Relaxed structures from a DFT study of N on O's site next to a vacancy of Ga in Ga2O3 (C2/m); at a 4-fold site of Ga and a 4-fold site of O

They can include metastable forms, forms that only their symmetry keeps from distorting, and reference structures, such as a clean host or a free molecule. Many lattices were held, and may come from another functional. Learned potentials proposed many of the starting structures, and made any amorphous part.

A supercell with the defect (31 Ga, 1 N and 47 O atoms, charge +4), relaxed in r2SCAN:
79
Lattice="-7.5171 -1.5199 5.6388 -6.1283 7.5996 -0.0022 -4.7395 -7.5996 -5.6432" pbc="T T T"
O -8.831 -2.972 -5.237
Ga -6.923 -6.059 -4.593
Ga -6.914 -2.957 -4.552
O -5.049 -6.032 -4.231
O -11.193 -1.533 -4.208
Ga -10.22 -3.07 -4.002
Ga -10.25 0.017 -3.957
O -7.282 -7.584 -3.409
O -7.248 -4.516 -3.447
O -7.254 -1.412 -3.42
O -9.63 -3.124 -2.265
O -9.656 3.127 -2.292
O -9.645 -6.1 -2.22
O -3.502 -1.473 -2.146
O -9.783 -0.004 -2.139
Ga -6.82 -4.55 -1.656
Ga -12.977 -3.036 -1.628
Ga -6.797 -1.485 -1.645
Ga -12.94 0.006 -1.622
Ga -6.826 1.521 -1.631
O -11.975 -4.568 -1.422
O -5.826 -3.016 -1.358
O -5.756 0.032 -1.433
O -5.778 3.026 -1.441
O -11.946 1.531 -1.254
Ga -10.02 -1.655 -1.201
O -11.946 -1.526 -1.25
Ga -10.029 1.649 -1.222
Ga -10.112 -7.6 -1.099
Ga -10.073 -4.6 -1.091
Ga -3.909 -3.033 -1.042
Ga -3.947 -0.106 -0.86
O -8.204 -1.449 -0.365
O -2.062 0.039 -0.359
O -8.228 1.423 -0.375
O -8.153 -4.6 -0.334
O -14.299 -2.965 -0.3
O -14.308 0.011 -0.312
O -8.157 4.517 -0.343
O -10.309 -6.068 0.301
O -10.178 -3.006 0.314
O -4.081 1.54 0.273
O -10.204 2.979 0.315
O -4.07 -1.578 0.403
O -16.454 -1.485 0.356
Ga -8.273 -3.076 1.024
Ga -14.658 -1.47 1.009
Ga -14.659 1.506 0.999
Ga -8.321 3.018 1.044
Ga -8.126 -0.028 1.082
Ga -8.333 6.056 1.111
O -6.289 -0.05 1.328
O -6.414 2.981 1.314
O -12.514 -4.377 1.37
O -6.367 -3.155 1.393
O -12.102 -1.056 1.484
O -12.121 1.086 1.496
Ga -11.646 -5.985 1.6
Ga -11.347 -2.988 1.725
Ga -5.395 -1.612 1.719
Ga -5.365 1.507 1.664
Ga -11.366 3.017 1.733
N -11.766 0.016 2.059
O -8.742 1.448 2.143
O -8.639 -4.605 2.18
O -8.693 -1.525 2.152
O -14.756 0.019 2.206
O -8.722 4.518 2.232
O -11.126 0.016 3.122
O -11.048 3.033 3.501
O -11.057 6.064 3.471
Ga -8.251 1.523 3.939
Ga -8.25 -1.535 3.963
Ga -14.351 3.022 3.977
O -7.257 -0.003 4.199
O -13.376 4.552 4.26
Ga -11.482 4.59 4.62
Ga -11.471 1.656 4.769
O -9.571 1.529 5.267

A supercell with the defect (31 Ga, 1 N and 47 O atoms, charge +4), relaxed in HSE06:
79
Lattice="-7.5171 -1.5199 5.6388 -6.1283 7.5996 -0.0022 -4.7395 -7.5996 -5.6432" pbc="T T T"
O -8.83 -2.972 -5.229
Ga -6.923 -6.058 -4.588
Ga -6.909 -2.951 -4.549
O -5.05 -6.034 -4.239
O -11.191 -1.534 -4.219
Ga -10.225 -3.066 -4.005
Ga -10.264 0.017 -3.959
O -7.26 -7.584 -3.402
O -7.226 -4.51 -3.445
O -7.224 -1.406 -3.42
O -9.661 -3.122 -2.265
O -9.684 3.125 -2.295
O -9.676 -6.099 -2.221
O -3.528 -1.474 -2.149
O -9.81 -0.004 -2.141
Ga -6.816 -4.547 -1.653
Ga -12.975 -3.037 -1.625
Ga -6.79 -1.482 -1.645
Ga -12.935 0.007 -1.613
Ga -6.819 1.52 -1.632
O -11.986 -4.569 -1.412
O -5.832 -3.013 -1.352
O -5.76 0.033 -1.416
O -5.783 3.024 -1.425
O -11.952 -1.528 -1.252
O -11.95 1.535 -1.257
Ga -10.024 -1.656 -1.204
Ga -10.032 1.651 -1.228
Ga -10.122 -7.599 -1.106
Ga -10.082 -4.6 -1.094
Ga -3.911 -3.034 -1.044
Ga -3.949 -0.112 -0.852
O -8.206 -1.443 -0.376
O -2.068 0.039 -0.368
O -8.228 1.421 -0.389
O -8.161 4.511 -0.356
O -8.159 -4.598 -0.344
O -14.306 -2.964 -0.307
O -14.316 0.012 -0.318
O -10.313 -6.066 0.309
O -10.175 -3.002 0.326
O -4.079 1.54 0.286
O -10.199 2.975 0.324
O -4.065 -1.577 0.414
O -16.459 -1.487 0.366
Ga -8.266 -3.082 1.026
Ga -14.673 -1.469 1.008
Ga -14.671 1.503 0.998
Ga -8.314 3.019 1.04
Ga -8.111 -0.03 1.081
Ga -8.332 6.056 1.122
O -6.282 -0.047 1.33
O -6.409 2.986 1.315
O -12.508 -4.38 1.365
O -6.356 -3.153 1.389
O -12.077 -1.047 1.486
O -12.096 1.077 1.498
Ga -11.657 -5.99 1.597
Ga -11.346 -2.999 1.725
Ga -5.398 -1.609 1.717
Ga -5.372 1.512 1.662
Ga -11.359 3.026 1.733
N -11.753 0.015 2.057
O -8.709 1.447 2.14
O -8.611 -4.614 2.179
O -8.659 -1.528 2.15
O -14.733 0.019 2.204
O -8.702 4.518 2.234
O -11.131 0.015 3.117
O -11.073 3.033 3.5
O -11.087 6.063 3.47
Ga -8.251 1.522 3.94
Ga -8.249 -1.536 3.965
Ga -14.345 3.019 3.978
O -7.267 -0.004 4.206
O -13.385 4.551 4.263
Ga -11.49 4.589 4.616
Ga -11.473 1.661 4.778
O -9.576 1.53 5.257

A supercell with the defect (31 Ga, 1 N and 47 O atoms, charge +4), relaxed in PBEsol:
79
Lattice="-7.5171 -1.5199 5.6388 -6.1283 7.5996 -0.0022 -4.7395 -7.5996 -5.6432" pbc="T T T"
O -8.831 -2.972 -5.237
Ga -6.921 -6.059 -4.588
Ga -6.909 -2.957 -4.55
O -5.047 -6.031 -4.226
O -11.191 -1.533 -4.206
Ga -10.22 -3.069 -4.002
Ga -10.252 0.017 -3.958
O -7.285 -7.584 -3.408
O -7.251 -4.515 -3.445
O -7.259 -1.415 -3.419
O -9.625 -3.124 -2.265
O -9.647 3.127 -2.291
O -9.639 -6.099 -2.22
O -3.495 -1.472 -2.145
O -9.776 -0.004 -2.142
Ga -6.818 -4.55 -1.656
Ga -12.976 -3.035 -1.63
Ga -6.795 -1.485 -1.647
Ga -12.938 0.006 -1.622
Ga -6.826 1.521 -1.629
O -11.978 -4.568 -1.423
O -5.828 -3.016 -1.357
O -5.757 0.032 -1.438
O -5.781 3.027 -1.444
Ga -10.02 -1.654 -1.207
O -11.948 -1.525 -1.247
O -11.947 1.531 -1.249
Ga -10.03 1.648 -1.228
Ga -10.113 -7.599 -1.103
Ga -10.076 -4.599 -1.093
Ga -3.911 -3.033 -1.043
Ga -3.949 -0.106 -0.86
O -8.202 -1.449 -0.365
O -2.062 0.039 -0.358
O -8.228 1.422 -0.373
O -8.154 -4.598 -0.335
O -14.298 -2.967 -0.299
O -14.309 0.012 -0.313
O -8.157 4.517 -0.342
O -10.311 -6.068 0.299
O -10.18 -3.002 0.313
O -4.082 1.539 0.274
O -10.204 2.975 0.315
O -4.07 -1.578 0.403
O -16.455 -1.487 0.354
Ga -8.269 -3.076 1.024
Ga -14.659 -1.471 1.012
Ga -14.66 1.506 1.003
Ga -8.319 3.017 1.046
Ga -8.121 -0.028 1.087
Ga -8.332 6.056 1.115
O -6.284 -0.051 1.324
O -6.411 2.983 1.311
O -12.51 -4.376 1.371
O -6.362 -3.157 1.396
O -12.114 -1.059 1.479
O -12.133 1.09 1.491
Ga -11.645 -5.984 1.603
Ga -11.344 -2.987 1.728
Ga -5.394 -1.615 1.721
Ga -5.368 1.507 1.666
Ga -11.362 3.014 1.737
N -11.771 0.016 2.056
O -8.743 1.447 2.144
O -8.648 -4.603 2.18
O -8.695 -1.525 2.151
O -14.763 0.019 2.208
O -8.73 4.518 2.232
O -11.122 0.016 3.119
O -11.04 3.031 3.504
O -11.05 6.064 3.472
Ga -8.251 1.523 3.941
Ga -8.25 -1.536 3.962
Ga -14.352 3.023 3.975
O -7.259 -0.004 4.199
O -13.378 4.552 4.26
Ga -11.483 4.589 4.616
Ga -11.473 1.655 4.77
O -9.571 1.529 5.27

A supercell with the defect (31 Ga, 1 N and 47 O atoms, charge +4), relaxed in RPBE:
79
Lattice="-7.5171 -1.5199 5.6388 -6.1283 7.5996 -0.0022 -4.7395 -7.5996 -5.6432" pbc="T T T"
O -8.839 -2.969 -5.245
Ga -6.925 -6.061 -4.581
Ga -6.92 -2.962 -4.536
O -5.049 -6.031 -4.206
O -11.196 -1.531 -4.183
Ga -10.217 -3.072 -3.994
Ga -10.234 0.018 -3.954
O -7.334 -7.585 -3.405
O -7.296 -4.523 -3.437
O -7.316 -1.422 -3.404
O -9.571 -3.122 -2.269
O -9.599 3.124 -2.293
O -9.583 -6.099 -2.224
O -3.446 -1.469 -2.15
O -9.725 -0.004 -2.143
Ga -6.818 -4.558 -1.656
Ga -12.974 -3.031 -1.629
Ga -6.802 -1.489 -1.642
Ga -12.948 0.004 -1.627
Ga -6.831 1.521 -1.621
O -5.745 0.029 -1.476
O -5.769 3.03 -1.478
O -11.962 -4.565 -1.445
O -5.82 -3.02 -1.366
Ga -10.01 -1.649 -1.21
O -11.938 -1.519 -1.246
O -11.938 1.521 -1.248
Ga -10.021 1.643 -1.229
Ga -10.095 -7.598 -1.102
Ga -10.058 -4.598 -1.095
Ga -3.901 -3.035 -1.049
Ga -3.943 -0.105 -0.871
O -8.223 1.42 -0.354
O -8.134 -4.602 -0.316
O -14.278 -2.966 -0.281
O -8.197 -1.45 -0.347
O -14.295 0.012 -0.297
O -2.05 0.042 -0.348
O -8.144 4.522 -0.326
O -10.313 -6.069 0.293
O -10.189 -3.006 0.298
O -16.453 -1.484 0.345
O -4.092 1.538 0.256
O -10.214 2.976 0.305
O -4.083 -1.581 0.393
Ga -8.279 -3.07 1.031
Ga -14.648 -1.472 1.029
Ga -14.653 1.507 1.02
Ga -8.148 -0.025 1.104
Ga -8.328 3.017 1.058
Ga -8.339 6.056 1.118
O -6.297 -0.052 1.323
O -6.414 2.976 1.312
O -12.516 -4.371 1.385
O -6.373 -3.159 1.413
O -12.144 -1.065 1.451
O -12.167 1.095 1.468
Ga -11.636 -5.98 1.609
Ga -11.338 -2.979 1.727
Ga -5.393 -1.615 1.728
Ga -5.359 1.501 1.672
Ga -11.361 3.009 1.737
N -11.78 0.015 2.025
O -8.7 -4.591 2.191
O -8.759 -1.52 2.158
O -14.819 0.019 2.225
O -8.804 1.448 2.155
O -8.769 4.519 2.241
O -11.089 0.015 3.064
O -10.99 3.029 3.5
O -10.993 6.066 3.467
Ga -8.253 1.527 3.94
Ga -8.252 -1.534 3.958
Ga -14.355 3.029 3.976
O -7.244 -0.001 4.173
O -13.365 4.557 4.252
Ga -11.466 4.592 4.613
Ga -11.466 1.654 4.761
O -9.558 1.527 5.282
